Relaxed structures from a DFT study of the reaction BCl3 → BCl2* + Cl* (dissociative adsorption) on bare Ir(111)

They can include metastable forms and reference structures, such as a clean host or a free molecule. Learned potentials proposed many of the starting structures, and made any amorphous part.

A slab (BCl3Ir64), relaxed in r2SCAN+rVV10 with the first 32 atoms held:
68
Lattice="10.8437 0 0 -5.4218 9.3909 0 0 0 22.5" pbc="T T F"
Ir 0 1.565 6
Ir 2.711 1.565 6
Ir 5.422 1.565 6
Ir 8.133 1.565 6
Ir -1.355 3.913 6
Ir 1.355 3.913 6
Ir 4.066 3.913 6
Ir 6.777 3.913 6
Ir -2.711 6.261 6
Ir 0 6.261 6
Ir 2.711 6.261 6
Ir 5.422 6.261 6
Ir -4.066 8.608 6
Ir -1.355 8.608 6
Ir 1.355 8.608 6
Ir 4.066 8.608 6
Ir 1.355 0.783 8.213
Ir 4.066 0.783 8.213
Ir 6.777 0.783 8.213
Ir 9.488 0.783 8.213
Ir 0 3.13 8.213
Ir 2.711 3.13 8.213
Ir 5.422 3.13 8.213
Ir 8.133 3.13 8.213
Ir -1.356 5.478 8.213
Ir 1.355 5.478 8.213
Ir 4.066 5.478 8.213
Ir 6.777 5.478 8.213
Ir -2.711 7.826 8.213
Ir 0 7.826 8.213
Ir 2.711 7.826 8.213
Ir 5.422 7.826 8.213
Ir 0 0.007 10.389
Ir 2.708 0.005 10.385
Ir 5.416 0.007 10.389
Ir 8.129 0.001 10.386
Ir 1.364 2.345 10.408
Ir 4.054 2.346 10.406
Ir 6.768 2.349 10.386
Ir -1.352 2.35 10.387
Ir -2.715 4.701 10.376
Ir 0.009 4.691 10.405
Ir 2.708 4.676 10.448
Ir 5.406 4.691 10.407
Ir 1.355 7.039 10.389
Ir 4.061 7.039 10.389
Ir -4.07 7.052 10.39
Ir -1.36 7.052 10.389
Ir -0.026 1.539 12.557
Ir 5.448 1.54 12.558
Ir 8.132 1.567 12.563
Ir -1.381 3.922 12.552
Ir 1.316 3.924 12.62
Ir 4.106 3.925 12.622
Ir 6.803 3.92 12.552
Ir -2.711 6.265 12.565
Ir -0.013 6.285 12.562
Ir 2.71 6.292 12.566
Ir 5.434 6.286 12.563
Ir -4.065 8.614 12.564
Ir -1.358 8.615 12.564
Ir 1.359 8.606 12.565
Ir 4.062 8.606 12.566
Ir 2.712 1.569 12.683
B 2.712 2.177 14.714
Cl 1.213 3.432 14.989
Cl 4.199 3.439 14.992
Cl 2.713 0.926 15.986

A slab (BCl3Ir64), relaxed in r2SCAN+rVV10 with the first 32 atoms held:
68
Lattice="10.8437 0 0 -5.4218 9.3909 0 0 0 22.5" pbc="T T F"
Ir 0 1.565 6
Ir 2.711 1.565 6
Ir 5.422 1.565 6
Ir 8.133 1.565 6
Ir -1.355 3.913 6
Ir 1.355 3.913 6
Ir 4.066 3.913 6
Ir 6.777 3.913 6
Ir -2.711 6.261 6
Ir 0 6.261 6
Ir 2.711 6.261 6
Ir 5.422 6.261 6
Ir -4.066 8.608 6
Ir -1.355 8.608 6
Ir 1.355 8.608 6
Ir 4.066 8.608 6
Ir 1.355 0.783 8.213
Ir 4.066 0.783 8.213
Ir 6.777 0.783 8.213
Ir 9.488 0.783 8.213
Ir 0 3.13 8.213
Ir 2.711 3.13 8.213
Ir 5.422 3.13 8.213
Ir 8.133 3.13 8.213
Ir -1.356 5.478 8.213
Ir 1.355 5.478 8.213
Ir 4.066 5.478 8.213
Ir 6.777 5.478 8.213
Ir -2.711 7.826 8.213
Ir 0 7.826 8.213
Ir 2.711 7.826 8.213
Ir 5.422 7.826 8.213
Ir 0 0.008 10.385
Ir 2.705 0.019 10.419
Ir 5.412 0.004 10.391
Ir 8.127 -0.001 10.387
Ir 4.043 2.341 10.419
Ir 6.771 2.35 10.39
Ir -1.357 2.354 10.396
Ir 1.346 2.361 10.393
Ir -2.687 4.683 10.431
Ir -0.001 4.698 10.395
Ir 2.711 4.695 10.38
Ir 5.417 4.691 10.389
Ir -4.063 7.04 10.384
Ir -1.358 7.041 10.394
Ir 1.351 7.041 10.388
Ir 4.062 7.038 10.389
Ir -0.026 1.514 12.536
Ir 5.426 1.559 12.569
Ir 8.109 1.55 12.558
Ir -1.349 3.902 12.646
Ir 1.37 3.939 12.602
Ir 4.087 3.93 12.557
Ir 6.767 3.911 12.569
Ir -2.716 6.265 12.57
Ir -0.003 6.288 12.559
Ir 2.715 6.268 12.564
Ir 5.423 6.259 12.566
Ir -4.075 8.581 12.561
Ir -1.352 8.603 12.57
Ir 1.356 8.608 12.565
Ir 4.063 8.598 12.565
Ir 2.692 1.572 12.653
B 1.24 3.709 14.675
Cl 2.113 1.968 15.027
Cl -0.695 3.539 15.022
Cl 1.926 4.933 15.794

A slab (BCl3Ir64), relaxed in r2SCAN+rVV10 with the first 32 atoms held:
68
Lattice="10.8437 0 0 -5.4218 9.3909 0 0 0 22.5" pbc="T T F"
Ir 0 1.565 6
Ir 2.711 1.565 6
Ir 5.422 1.565 6
Ir 8.133 1.565 6
Ir -1.355 3.913 6
Ir 1.355 3.913 6
Ir 4.066 3.913 6
Ir 6.777 3.913 6
Ir -2.711 6.261 6
Ir 0 6.261 6
Ir 2.711 6.261 6
Ir 5.422 6.261 6
Ir -4.066 8.608 6
Ir -1.355 8.608 6
Ir 1.355 8.608 6
Ir 4.066 8.608 6
Ir 1.355 0.783 8.213
Ir 4.066 0.783 8.213
Ir 6.777 0.783 8.213
Ir 9.488 0.783 8.213
Ir 0 3.13 8.213
Ir 2.711 3.13 8.213
Ir 5.422 3.13 8.213
Ir 8.133 3.13 8.213
Ir -1.356 5.478 8.213
Ir 1.355 5.478 8.213
Ir 4.066 5.478 8.213
Ir 6.777 5.478 8.213
Ir -2.711 7.826 8.213
Ir 0 7.826 8.213
Ir 2.711 7.826 8.213
Ir 5.422 7.826 8.213
Ir 0 0.009 10.398
Ir 2.705 0.008 10.385
Ir 5.413 0.005 10.389
Ir 8.129 0.005 10.387
Ir -1.338 2.342 10.422
Ir 1.363 2.344 10.433
Ir 4.056 2.349 10.385
Ir 6.771 2.348 10.39
Ir -2.706 4.692 10.386
Ir 0.014 4.683 10.422
Ir 2.703 4.691 10.398
Ir 5.413 4.69 10.387
Ir -1.359 7.048 10.39
Ir 1.349 7.043 10.387
Ir 4.064 7.045 10.383
Ir -4.066 7.053 10.387
Ir -0.035 1.538 12.622
Ir 5.412 1.562 12.566
Ir 8.103 1.566 12.564
Ir -1.381 3.927 12.564
Ir 4.1 3.921 12.55
Ir 6.78 3.918 12.566
Ir 1.361 3.956 12.622
Ir -2.714 6.256 12.566
Ir -0.016 6.285 12.565
Ir 2.717 6.288 12.553
Ir 5.425 6.259 12.563
Ir -4.057 8.575 12.55
Ir -1.357 8.618 12.566
Ir 1.35 8.611 12.565
Ir 4.045 8.589 12.553
Ir 2.709 1.566 12.69
B 2.182 1.871 14.718
Cl 0.346 1.203 14.99
Cl 1.845 3.794 14.99
Cl 3.262 1.247 15.992

A slab (BCl3Ir64), relaxed in r2SCAN+rVV10 with the first 32 atoms held:
68
Lattice="10.8437 0 0 -5.4218 9.3909 0 0 0 22.5" pbc="T T F"
Ir 0 1.565 6
Ir 2.711 1.565 6
Ir 5.422 1.565 6
Ir 8.133 1.565 6
Ir -1.356 3.913 6
Ir 1.356 3.913 6
Ir 4.066 3.913 6
Ir 6.777 3.913 6
Ir -2.711 6.261 6
Ir 0 6.261 6
Ir 2.711 6.261 6
Ir 5.422 6.261 6
Ir -4.066 8.608 6
Ir -1.356 8.608 6
Ir 1.356 8.608 6
Ir 4.066 8.608 6
Ir 1.356 0.783 8.214
Ir 4.066 0.783 8.214
Ir 6.777 0.783 8.214
Ir 9.488 0.783 8.214
Ir 0 3.13 8.214
Ir 2.711 3.13 8.214
Ir 5.422 3.13 8.214
Ir 8.133 3.13 8.214
Ir -1.356 5.478 8.214
Ir 1.356 5.478 8.214
Ir 4.066 5.478 8.214
Ir 6.777 5.478 8.214
Ir -2.711 7.826 8.214
Ir 0 7.826 8.214
Ir 2.711 7.826 8.214
Ir 5.422 7.826 8.214
Ir 0 0.023 10.424
Ir 2.705 0.022 10.424
Ir 5.415 0 10.386
Ir 8.133 0 10.387
Ir -1.352 2.349 10.398
Ir 4.056 2.348 10.398
Ir 6.774 2.35 10.382
Ir 1.353 2.358 10.433
Ir -2.705 4.697 10.386
Ir 0.002 4.691 10.385
Ir 2.703 4.691 10.386
Ir 5.408 4.697 10.388
Ir -1.355 7.042 10.391
Ir 1.353 7.039 10.39
Ir 4.061 7.044 10.392
Ir -4.07 7.054 10.386
Ir -0.04 1.549 12.623
Ir 2.752 1.549 12.623
Ir 5.448 1.558 12.553
Ir 8.106 1.559 12.552
Ir -1.38 3.938 12.55
Ir 4.089 3.939 12.551
Ir 6.777 3.915 12.563
Ir -2.716 6.26 12.566
Ir 0.008 6.254 12.568
Ir 2.703 6.255 12.567
Ir 5.428 6.26 12.566
Ir -4.068 8.58 12.566
Ir -1.341 8.583 12.566
Ir 1.355 8.604 12.565
Ir 4.051 8.583 12.567
Ir 1.355 3.909 12.688
B 1.353 3.308 14.718
Cl -0.141 2.052 14.991
Cl 2.852 2.059 14.991
Cl 1.349 4.556 15.993

A slab (BCl3Ir64), relaxed in r2SCAN+rVV10 with the first 32 atoms held:
68
Lattice="10.8437 0 0 -5.4218 9.3909 0 0 0 22.5" pbc="T T F"
Ir 0 1.565 6
Ir 2.711 1.565 6
Ir 5.422 1.565 6
Ir 8.133 1.565 6
Ir -1.355 3.913 6
Ir 1.355 3.913 6
Ir 4.066 3.913 6
Ir 6.777 3.913 6
Ir -2.711 6.261 6
Ir 0 6.261 6
Ir 2.711 6.261 6
Ir 5.422 6.261 6
Ir -4.066 8.608 6
Ir -1.355 8.608 6
Ir 1.355 8.608 6
Ir 4.066 8.608 6
Ir 1.355 0.783 8.213
Ir 4.066 0.783 8.213
Ir 6.777 0.783 8.213
Ir 9.488 0.783 8.213
Ir 0 3.13 8.213
Ir 2.711 3.13 8.213
Ir 5.422 3.13 8.213
Ir 8.133 3.13 8.213
Ir -1.356 5.478 8.213
Ir 1.355 5.478 8.213
Ir 4.066 5.478 8.213
Ir 6.777 5.478 8.213
Ir -2.711 7.826 8.213
Ir 0 7.826 8.213
Ir 2.711 7.826 8.213
Ir 5.422 7.826 8.213
Ir 0.001 0.008 10.385
Ir 2.71 0.001 10.393
Ir 8.131 0.002 10.389
Ir 1.349 2.348 10.381
Ir 4.038 2.338 10.421
Ir 6.776 2.35 10.381
Ir -1.336 2.355 10.443
Ir -2.696 4.69 10.41
Ir 0.01 4.705 10.41
Ir 2.704 4.702 10.382
Ir 5.419 4.696 10.384
Ir -1.364 7.039 10.37
Ir 1.35 7.04 10.386
Ir 4.054 7.04 10.395
Ir -4.065 7.071 10.418
Ir -0.003 9.389 10.385
Ir -0.029 1.57 12.578
Ir 2.749 1.599 12.592
Ir 5.431 1.565 12.563
Ir 8.109 1.552 12.565
Ir -1.391 3.908 12.63
Ir 1.378 3.94 12.626
Ir 4.084 3.92 12.565
Ir 6.759 3.911 12.56
Ir -2.712 6.267 12.555
Ir 0.008 6.286 12.647
Ir 2.746 6.279 12.572
Ir 5.426 6.25 12.565
Ir -4.061 8.561 12.593
Ir -1.314 8.582 12.561
Ir 1.355 8.62 12.566
Ir 4.043 8.595 12.559
B 0.633 5.055 14.283
Cl 1.36 0.772 14.485
Cl -0.913 4.164 15.027
Cl 1.701 5.666 15.586

A slab (BCl3Ir64), relaxed in r2SCAN+rVV10 with the first 32 atoms held:
68
Lattice="10.8437 0 0 -5.4218 9.3909 0 0 0 22.5" pbc="T T F"
Ir 0 1.565 6
Ir 2.711 1.565 6
Ir 5.422 1.565 6
Ir 8.133 1.565 6
Ir -1.355 3.913 6
Ir 1.355 3.913 6
Ir 4.066 3.913 6
Ir 6.777 3.913 6
Ir -2.711 6.261 6
Ir 0 6.261 6
Ir 2.711 6.261 6
Ir 5.422 6.261 6
Ir -4.066 8.608 6
Ir -1.355 8.608 6
Ir 1.355 8.608 6
Ir 4.066 8.608 6
Ir 1.355 0.783 8.213
Ir 4.066 0.783 8.213
Ir 6.777 0.783 8.213
Ir 9.488 0.783 8.213
Ir 0 3.13 8.213
Ir 2.711 3.13 8.213
Ir 5.422 3.13 8.213
Ir 8.133 3.13 8.213
Ir -1.356 5.478 8.213
Ir 1.355 5.478 8.213
Ir 4.066 5.478 8.213
Ir 6.777 5.478 8.213
Ir -2.711 7.826 8.213
Ir 0 7.826 8.213
Ir 2.711 7.826 8.213
Ir 5.422 7.826 8.213
Ir 2.704 0.009 10.387
Ir 5.419 0.001 10.383
Ir 8.132 0.004 10.384
Ir -1.35 2.348 10.399
Ir 4.055 2.349 10.389
Ir 1.342 2.385 10.444
Ir 6.78 2.35 10.387
Ir -2.701 4.686 10.414
Ir 0.001 4.691 10.412
Ir 2.711 4.698 10.373
Ir 5.417 4.698 10.383
Ir -1.336 7.028 10.42
Ir 1.353 7.04 10.386
Ir 4.042 7.034 10.421
Ir 6.773 7.046 10.381
Ir 5.421 9.382 10.363
Ir -0.005 1.529 12.634
Ir 2.747 1.539 12.576
Ir 8.11 1.548 12.56
Ir 5.421 1.569 12.566
Ir -1.415 3.919 12.619
Ir 4.086 3.898 12.558
Ir 6.752 3.917 12.56
Ir -2.735 6.279 12.563
Ir -0.037 6.315 12.59
Ir 2.75 6.288 12.578
Ir 5.431 6.264 12.563
Ir -4.072 8.606 12.556
Ir -1.366 8.616 12.563
Ir 1.351 8.648 12.554
Ir 4.076 8.625 12.559
Ir 1.361 3.847 12.73
B 0.463 2.619 14.34
Cl 1.435 5.624 14.493
Cl -1.076 3.552 15.026
Cl 1.515 2.073 15.673

A slab (BCl3Ir64), relaxed in r2SCAN+rVV10 with the first 32 atoms held:
68
Lattice="10.8437 0 0 -5.4218 9.3909 0 0 0 22.5" pbc="T T F"
Ir 0 1.565 6
Ir 2.711 1.565 6
Ir 5.422 1.565 6
Ir 8.133 1.565 6
Ir -1.356 3.913 6
Ir 1.356 3.913 6
Ir 4.066 3.913 6
Ir 6.777 3.913 6
Ir -2.711 6.261 6
Ir 0 6.261 6
Ir 2.711 6.261 6
Ir 5.422 6.261 6
Ir -4.066 8.608 6
Ir -1.356 8.608 6
Ir 1.356 8.608 6
Ir 4.066 8.608 6
Ir 1.356 0.783 8.214
Ir 4.066 0.783 8.214
Ir 6.777 0.783 8.214
Ir 9.488 0.783 8.214
Ir 0 3.13 8.214
Ir 2.711 3.13 8.214
Ir 5.422 3.13 8.214
Ir 8.133 3.13 8.214
Ir -1.356 5.478 8.214
Ir 1.356 5.478 8.214
Ir 4.066 5.478 8.214
Ir 6.777 5.478 8.214
Ir -2.711 7.826 8.214
Ir 0 7.826 8.214
Ir 2.711 7.826 8.214
Ir 5.422 7.826 8.214
Ir 0.001 0.002 10.386
Ir 2.709 0.001 10.393
Ir -1.334 2.346 10.427
Ir 1.351 2.343 10.376
Ir 4.038 2.34 10.42
Ir 6.774 2.349 10.38
Ir -2.705 4.696 10.391
Ir 0.009 4.706 10.403
Ir 2.701 4.702 10.402
Ir 5.414 4.698 10.385
Ir -1.367 7.045 10.363
Ir 1.348 7.037 10.404
Ir 4.049 7.037 10.416
Ir -4.068 7.073 10.418
Ir -0.002 9.388 10.385
Ir 2.708 9.387 10.388
Ir -0.035 1.591 12.585
Ir 2.75 1.599 12.591
Ir 5.434 1.567 12.562
Ir 8.119 1.566 12.566
Ir -1.391 3.909 12.58
Ir 1.356 3.936 12.623
Ir 4.099 3.908 12.564
Ir 6.776 3.913 12.563
Ir 5.441 6.248 12.562
Ir -2.698 6.256 12.56
Ir -0.012 6.267 12.648
Ir 2.752 6.281 12.627
Ir -4.056 8.563 12.594
Ir -1.313 8.579 12.559
Ir 1.353 8.637 12.565
Ir 4.049 8.612 12.556
B 0.789 5.146 14.286
Cl 1.362 0.779 14.48
Cl 2.313 6.036 15.042
Cl -0.285 4.496 15.57
